Relaxed structures from a DFT study of Mo(NMe2)4 adsorbed on bare RuO2(110)

They can include metastable forms and reference structures, such as a clean host or a free molecule. Learned potentials proposed many of the starting structures, and made any amorphous part.

A slab (C8H24MoN4O72Ru36, net moment 4.8 μB), relaxed in rev-vdW-DF2 with the first 36 atoms held:
145
Lattice="11.316 0 0 -4.1882 10.5124 0 0 0 33.1848" pbc="T T F"
O 0 0 5.028
O 8.732 1.752 5.028
O 6.148 3.503 5.028
O 3.564 5.256 5.028
O 0.981 7.008 5.028
O -1.603 8.76 5.028
O 2.38 0.729 6.264
Ru 4.365 0.876 6.264
Ru 10.023 0.876 6.264
O 6.351 1.023 6.264
O -0.203 2.481 6.264
Ru 1.782 2.628 6.264
Ru 7.439 2.628 6.264
O 3.768 2.775 6.264
O 8.528 4.234 6.264
Ru -0.802 4.38 6.264
Ru 4.856 4.38 6.264
O 1.184 4.526 6.264
O 5.944 5.985 6.264
Ru 2.273 6.132 6.264
Ru 7.93 6.132 6.264
O -1.4 6.279 6.264
O 3.361 7.737 6.264
Ru -0.312 7.884 6.264
Ru 5.346 7.884 6.264
O 7.331 8.031 6.264
O 0.777 9.489 6.264
Ru -2.895 9.636 6.264
Ru 2.762 9.636 6.264
O 4.747 9.783 6.264
O 0 0 7.499
O 8.732 1.752 7.499
O 6.148 3.503 7.499
O 3.564 5.256 7.499
O 0.981 7.008 7.499
O -1.603 8.76 7.499
O 4.353 0.879 8.165
O 1.785 2.624 8.165
O -0.803 4.382 8.169
O 7.932 6.127 8.172
O 5.356 7.874 8.158
O 2.756 9.636 8.151
Ru 5.652 0.001 9.37
O 1.977 0.142 9.433
O 6.751 1.615 9.425
Ru 3.061 1.766 9.401
Ru 8.731 1.757 9.447
O -0.6 1.886 9.427
O 4.167 3.369 9.435
Ru 0.505 3.485 9.391
O 8.128 3.651 9.431
O 1.583 5.114 9.428
Ru 9.215 5.266 9.4
O 5.545 5.394 9.432
O -1.004 6.869 9.428
Ru 0.98 7.008 9.447
Ru 6.65 6.991 9.398
O 2.963 7.151 9.421
O 7.733 8.612 9.432
Ru -1.607 8.76 9.44
Ru 4.055 8.768 9.355
O 0.374 8.9 9.43
O 5.145 10.377 9.416
Ru 7.125 10.508 9.441
Ru 6.149 3.505 9.453
Ru 3.562 5.258 9.45
O 4.366 0.883 10.598
O -0.793 4.37 10.577
O 5.356 7.902 10.57
O 2.769 9.645 10.588
O 1.794 2.636 10.672
O 7.919 6.127 10.691
O 11.303 0.012 11.377
O 8.732 1.787 11.389
O 6.161 3.502 11.387
O 3.55 5.261 11.38
O 1.006 7.002 11.39
O -1.597 8.76 11.383
Ru -0.775 4.409 12.44
Ru 5.338 7.895 12.433
Ru 4.425 0.909 12.469
O 5.916 6.02 12.514
O -1.332 6.299 12.543
Ru 2.798 9.666 12.47
O 6.377 1.029 12.607
Ru 10.01 0.951 12.637
O -0.194 2.537 12.604
Ru 4.866 4.392 12.642
O 3.388 7.785 12.616
Ru -0.241 7.913 12.62
O 0.828 9.531 12.572
Ru -2.924 9.598 12.572
O 4.772 9.786 12.638
Ru 1.789 2.634 12.657
Ru 7.465 2.658 12.707
O 3.772 2.768 12.656
O 8.601 4.262 12.693
O 1.178 4.513 12.69
Ru 2.285 6.149 12.698
Ru 7.963 6.157 12.72
O 7.266 8.035 12.685
O 2.455 0.714 12.787
O 8.723 1.76 13.846
O 6.153 3.512 13.8
O 3.609 5.325 13.78
O 1.025 7.064 13.82
O 0.11 0.175 13.86
O -1.561 8.894 13.988
C 7.252 6.039 14.705
N 1.73 2.237 14.825
N 8.556 6.484 14.753
H -2.555 7.501 14.757
Mo -2.359 10.511 14.779
H 6.464 6.783 14.86
H 0.546 9.294 14.889
H -0.405 2.238 15.012
H 7.056 5.02 15.044
H -0.721 6.003 14.969
H 9.432 4.612 15.116
H 3.811 2.604 15.155
H 2.781 4.046 15.159
H 0.407 3.801 15.334
C -1.699 5.671 15.351
C 0.481 2.704 15.456
C 2.831 2.989 15.463
H 10.187 0 15.656
H 5.525 0.171 15.706
C 0.539 9.916 15.786
N 3.433 0.038 15.995
H 5.971 8.835 16.271
N -3.429 9.752 16.269
H -1.72 5.798 16.446
C 6.433 9.834 16.396
H 0.494 2.494 16.543
H 2.746 2.948 16.56
H 0.796 9.276 16.653
H -1.834 8.687 17.165
C 3.412 0.656 17.312
H 7.871 7.923 17.316
C -2.9 8.887 17.318
H 4.177 1.448 17.396
H 6.171 10.188 17.411
H 2.429 1.087 17.54
H -0.538 10.411 18.082
H -3.047 9.332 18.32

A slab (C8H24MoN4O72Ru36, net moment 6.2 μB), relaxed in vdW-DF2 with the first 36 atoms held:
145
Lattice="11.6063 0 0 -4.2956 10.7821 0 0 0 34.0362" pbc="T T F"
O 0 0 5.157
O 8.956 1.797 5.157
O 6.306 3.593 5.157
O 3.655 5.391 5.157
O 1.006 7.188 5.157
O -1.644 8.985 5.157
O 2.441 0.748 6.425
Ru 4.477 0.898 6.425
Ru 10.28 0.898 6.425
O 6.514 1.049 6.425
O -0.208 2.545 6.425
Ru 1.828 2.695 6.425
Ru 7.63 2.695 6.425
O 3.865 2.846 6.425
O 8.747 4.342 6.425
Ru -0.822 4.493 6.425
Ru 4.981 4.493 6.425
O 1.214 4.642 6.425
O 6.097 6.139 6.425
Ru 2.331 6.29 6.425
Ru 8.134 6.29 6.425
O -1.436 6.44 6.425
O 3.447 7.936 6.425
Ru -0.32 8.086 6.425
Ru 5.483 8.086 6.425
O 7.519 8.237 6.425
O 0.797 9.732 6.425
Ru -2.969 9.883 6.425
Ru 2.833 9.883 6.425
O 4.869 10.034 6.425
O 0 0 7.691
O 8.956 1.797 7.691
O 6.306 3.593 7.691
O 3.655 5.391 7.691
O 1.006 7.188 7.691
O -1.644 8.985 7.691
O 4.467 0.899 8.374
O 1.829 2.69 8.377
O -0.825 4.495 8.377
O 8.133 6.285 8.385
O 5.492 8.077 8.368
O 2.828 9.883 8.361
Ru 3.138 1.81 9.648
Ru 0.517 3.573 9.636
Ru 9.448 5.401 9.645
Ru 6.82 7.169 9.648
Ru 4.159 8.992 9.601
Ru 1.501 10.78 9.614
O 2.03 0.147 9.677
O 6.92 1.652 9.667
Ru 8.954 1.801 9.688
O -0.614 1.938 9.669
O 4.27 3.451 9.68
Ru 6.306 3.594 9.698
O 8.337 3.747 9.673
O 1.621 5.239 9.67
Ru 3.651 5.392 9.695
O 5.689 5.534 9.677
O -1.033 7.04 9.673
Ru 1.005 7.186 9.689
O 3.041 7.337 9.662
O 7.93 8.829 9.677
Ru -1.648 8.982 9.686
O 0.385 9.13 9.672
O 5.274 10.639 9.659
Ru 7.308 10.777 9.682
O 4.475 0.9 10.881
O -0.815 4.482 10.857
O 5.491 8.101 10.855
O 2.838 9.889 10.872
O 1.838 2.696 10.956
O 8.121 6.284 10.977
O 11.598 0.009 11.661
O 8.948 1.829 11.677
O 6.32 3.593 11.677
O 3.639 5.395 11.67
O 1.035 7.179 11.678
O -1.643 8.981 11.681
Ru 4.535 0.928 12.79
Ru -0.796 4.513 12.756
Ru 5.474 8.096 12.76
Ru 2.864 9.907 12.797
O -0.209 2.589 12.937
O 6.056 6.171 12.868
O -1.36 6.453 12.894
Ru -0.244 8.102 12.949
Ru -3.004 9.843 12.891
O 0.841 9.765 12.921
O 6.531 1.046 12.955
Ru 10.259 0.969 12.959
Ru 1.831 2.696 12.995
O 3.871 2.838 12.989
O 8.832 4.366 13.048
Ru 4.986 4.503 12.962
O 1.197 4.624 13.036
O 3.478 7.985 12.968
O 7.448 8.243 13.022
O 4.891 10.038 12.965
Ru 7.654 2.719 13.058
Ru 2.34 6.306 13.054
Ru 8.168 6.31 13.058
O 2.523 0.724 13.174
O 3.673 5.448 14.144
O 0.112 0.16 14.238
O 8.936 1.804 14.204
O 6.324 3.595 14.157
O 1.058 7.227 14.194
O -1.645 9.127 14.397
C 7.449 6.179 15.12
N 1.752 2.286 15.24
N 8.751 6.635 15.184
H -2.671 7.644 15.193
Mo -2.463 10.747 15.194
H 6.659 6.907 15.257
H 0.491 9.59 15.333
H -0.386 2.31 15.438
H 7.259 5.163 15.436
H -0.81 6.172 15.446
H 3.842 2.635 15.571
H 2.836 4.081 15.604
H 9.667 4.781 15.594
H 0.421 3.861 15.755
C -1.777 5.835 15.818
C 0.491 2.773 15.879
C 2.879 3.029 15.889
H 10.438 0.002 16.079
H 5.552 0.144 16.226
C 0.467 10.16 16.251
N 3.445 0.013 16.46
H 6.094 9.09 16.6
N -3.582 9.992 16.699
C 6.547 10.073 16.79
H -1.824 5.982 16.901
H 0.504 2.563 16.957
H 2.802 2.97 16.978
H 0.695 9.483 17.087
H -2.017 8.906 17.643
C 3.418 0.632 17.798
H 7.985 8.155 17.751
C -3.077 9.109 17.771
H 6.263 10.376 17.806
H 4.184 1.41 17.889
H 2.444 1.067 18.015
H -0.658 10.654 18.559
H -3.242 9.553 18.761
